Relaxed structures: P6/mmm LaGa2(0001) on Fm-3m TaN(100)

3 cells of LaGa2(0001) on 5 of TaN(100), with [11-20] along [001]; the film is strained by +2.5% and −1.4% in the plane and −0.4% along its normal. The learned potential PET-MAD placed the film on the substrate, for up to three pairs of terminations. DFT then relaxed up to 6 Å on each side of the interface, with the rest of the substrate held and the rest of the film rigid, and the same atoms of each slab alone.

The interface (18 Ga, 9 La, 30 N and 30 Ta atoms), relaxed in r2SCAN+rVV10:
87
Lattice="3.1032 3.1032 0 -9.3095 6.2063 0 0 0 38.4" pbc="T T F"
N -3.381 3.003 6.922
N -0.277 3.003 6.922
N 2.826 3.003 6.922
N -6.484 6.106 6.922
N -3.381 6.106 6.922
Ta -1.831 1.448 7.284
Ta 1.273 1.448 7.284
Ta -4.934 4.551 7.284
Ta -1.831 4.551 7.284
Ta -4.934 7.654 7.284
Ta -3.341 3.025 9.209
Ta -0.238 3.025 9.209
Ta 2.865 3.025 9.209
Ta -6.444 6.128 9.209
Ta -3.341 6.128 9.209
N -1.789 1.476 9.46
N 1.314 1.476 9.46
N -4.892 4.58 9.46
N -1.789 4.58 9.46
N -4.892 7.683 9.46
N -3.404 3.011 11.464
N -0.301 3.011 11.464
N 2.802 3.011 11.464
N -6.507 6.114 11.464
N -3.404 6.114 11.464
Ta -1.844 1.462 11.675
Ta 1.259 1.462 11.675
Ta -4.947 4.565 11.675
Ta -1.844 4.565 11.675
Ta -4.947 7.668 11.675
Ta 0.006 3.205 13.631
Ta -3.098 6.33 13.643
Ta 0.003 0.111 13.653
Ta -3.135 3.232 13.659
Ta -6.218 6.297 13.652
N -1.574 1.666 13.869
N 1.551 1.656 13.935
N -1.565 4.765 13.923
N -4.662 4.773 13.972
N -4.693 7.852 13.958
N -0.051 3.186 15.82
N -0.019 0.036 15.98
Ta -1.614 1.635 16.046
N -3.221 3.209 15.965
N -6.373 6.212 15.959
N -3.107 6.316 15.959
Ta 1.51 1.602 16.132
Ta -1.667 4.721 16.121
Ta -4.741 4.839 16.197
Ta -4.751 7.685 16.199
Ta 0.039 3.285 17.955
Ta -0.323 0.37 18.192
Ta -2.877 2.919 18.178
Ta -3.114 6.149 18.157
Ta -6.375 6.331 18.157
N -4.664 4.608 18.35
N -4.813 7.896 18.351
N 1.465 1.681 18.468
N -1.563 4.702 18.455
N -1.953 1.304 19.343
La -4.479 4.18 20.849
La -0.39 2.744 20.95
La -5.203 8.017 20.852
Ga 2.16 3.553 23.143
Ga -1.974 4.621 23.063
Ga -2.7 2.221 23.207
Ga -6.083 5.694 23.167
Ga -3.673 6.388 23.212
Ga -7.855 7.384 23.155
La -0.256 2.91 25.38
La -4.379 3.938 25.373
La -5.431 8.094 25.379
Ga -2.671 2.229 27.607
Ga 2.168 3.596 27.606
Ga -1.969 4.631 27.606
Ga -6.107 5.665 27.606
Ga -3.705 6.367 27.607
Ga -7.843 7.401 27.607
La -0.246 2.911 29.77
La -4.384 3.946 29.77
La -5.418 8.083 29.77
Ga -2.671 2.219 31.648
Ga -3.705 6.357 31.648
Ga -7.843 7.391 31.648
Ga 2.168 3.586 31.651
Ga -1.97 4.621 31.651
Ga -6.107 5.655 31.651

The strained slab of P6/mmm LaGa2(0001) alone (18 Ga and 9 La atoms), relaxed in r2SCAN+rVV10:
27
Lattice="3.1032 3.1032 0 -9.3095 6.2063 0 0 0 24" pbc="T T F"
La -0.782 2.414 6.7
La -4.926 3.454 6.7
La -5.96 7.591 6.701
Ga -0.102 4.83 8.633
Ga -4.239 5.863 8.641
Ga -8.376 6.898 8.648
Ga 1.637 3.095 8.754
Ga -2.5 4.128 8.757
Ga -6.638 5.163 8.75
La -0.781 2.405 10.986
La -4.918 3.439 10.985
La -5.952 7.576 10.986
Ga 1.638 3.089 13.162
Ga -2.5 4.123 13.162
Ga -0.098 4.825 13.163
Ga -6.637 5.158 13.162
Ga -4.235 5.859 13.163
Ga -8.373 6.894 13.163
La -0.777 2.404 15.327
La -4.914 3.438 15.327
La -5.948 7.576 15.327
Ga 1.638 3.079 17.207
Ga -2.5 4.113 17.207
Ga -0.098 4.815 17.205
Ga -6.637 5.148 17.207
Ga -4.236 5.849 17.205
Ga -8.373 6.884 17.205

The interface (18 Ga, 9 La, 30 N and 30 Ta atoms), relaxed in r2SCAN+rVV10:
87
Lattice="3.1032 3.1032 0 -9.3095 6.2063 0 0 0 38.4" pbc="T T F"
N -3.381 3.003 6.856
N -0.277 3.003 6.856
N 2.826 3.003 6.856
N -6.484 6.106 6.856
N -3.381 6.106 6.856
Ta -1.831 1.448 7.217
Ta 1.273 1.448 7.217
Ta -4.934 4.551 7.217
Ta -1.831 4.551 7.217
Ta -4.934 7.654 7.217
Ta -3.341 3.025 9.142
Ta -0.238 3.025 9.142
Ta 2.865 3.025 9.142
Ta -6.444 6.128 9.142
Ta -3.341 6.128 9.142
N -1.789 1.476 9.393
N 1.314 1.476 9.393
N -4.892 4.58 9.393
N -1.789 4.58 9.393
N -4.892 7.683 9.393
N -3.404 3.011 11.397
N -0.301 3.011 11.397
N 2.802 3.011 11.397
N -6.507 6.114 11.397
N -3.404 6.114 11.397
Ta -1.844 1.462 11.608
Ta 1.259 1.462 11.608
Ta -4.947 4.565 11.608
Ta -1.844 4.565 11.608
Ta -4.947 7.668 11.608
Ta -3.34 2.88 13.641
Ta -0.248 3.218 13.616
Ta -3.332 6.262 13.647
N 1.352 1.629 13.72
Ta 3.027 3.039 13.653
N -4.773 4.626 13.676
Ta -6.581 5.999 13.695
N -5.15 7.418 13.719
N -1.602 1.488 13.773
N -1.961 4.596 13.81
N -3.352 3.173 15.838
Ta -5.027 4.572 15.798
Ta -7.971 7.54 15.844
Ta -4.84 7.768 15.82
Ta -1.955 1.509 15.908
N -0.218 2.914 15.858
N 2.811 3.015 15.897
N -3.385 6.075 15.894
Ta -1.7 4.591 16.025
N -6.364 6.189 16.021
N -1.679 1.339 17.926
N -4.952 4.6 17.872
N 1.386 1.457 17.954
N -4.843 7.734 17.954
Ta -3.519 2.871 18.133
Ta -0.297 3.107 18.113
N -1.988 4.381 18.176
Ta -3.277 6.08 18.16
Ta 2.97 3.004 18.493
Ta -6.39 6.162 18.542
Ga -0.045 4.587 20.64
Ga -1.842 6.354 20.643
Ga -0.707 2.167 20.721
Ga -4.28 5.69 20.708
Ga -8.252 6.667 20.839
Ga -5.959 7.48 20.85
La -2.534 3.889 22.728
La 1.655 2.974 22.818
La -6.553 4.969 22.814
Ga -0.753 2.23 25.084
Ga -4.891 3.265 25.084
Ga -0.052 4.632 25.082
Ga -4.189 5.666 25.082
Ga -8.327 6.701 25.082
Ga -5.925 7.402 25.084
La 1.672 2.913 27.217
La -2.466 3.947 27.217
La -6.604 4.981 27.217
Ga -0.753 2.225 29.531
Ga -0.052 4.628 29.537
Ga -4.189 5.662 29.537
Ga -1.787 6.363 29.531
Ga -8.327 6.696 29.537
Ga -5.925 7.397 29.531
La 1.664 2.913 31.441
La -2.473 3.947 31.441
La -6.611 4.982 31.441

The strained slab of P6/mmm LaGa2(0001) alone (18 Ga and 9 La atoms), relaxed in r2SCAN+rVV10:
27
Lattice="3.1032 3.1032 0 -9.3095 6.2063 0 0 0 24" pbc="T T F"
Ga -0.647 2.238 6.649
Ga -4.785 3.272 6.649
Ga 0.054 4.642 6.649
Ga -4.084 5.676 6.65
Ga -8.221 6.71 6.65
Ga -5.819 7.41 6.65
La 1.772 2.923 8.56
La -2.365 3.957 8.56
La -6.503 4.991 8.56
Ga -0.648 2.239 10.861
Ga -4.786 3.274 10.861
Ga 0.053 4.641 10.86
Ga -4.084 5.675 10.86
Ga -8.222 6.71 10.86
Ga -5.82 7.411 10.861
La 1.776 2.921 12.995
La -2.361 3.956 12.995
La -6.499 4.99 12.995
Ga -0.648 2.234 15.309
Ga -4.786 3.269 15.309
Ga 0.053 4.636 15.315
Ga -4.085 5.671 15.315
Ga -8.222 6.705 15.315
Ga -5.82 7.406 15.309
La 1.769 2.922 17.219
La -2.368 3.956 17.219
La -6.506 4.991 17.219
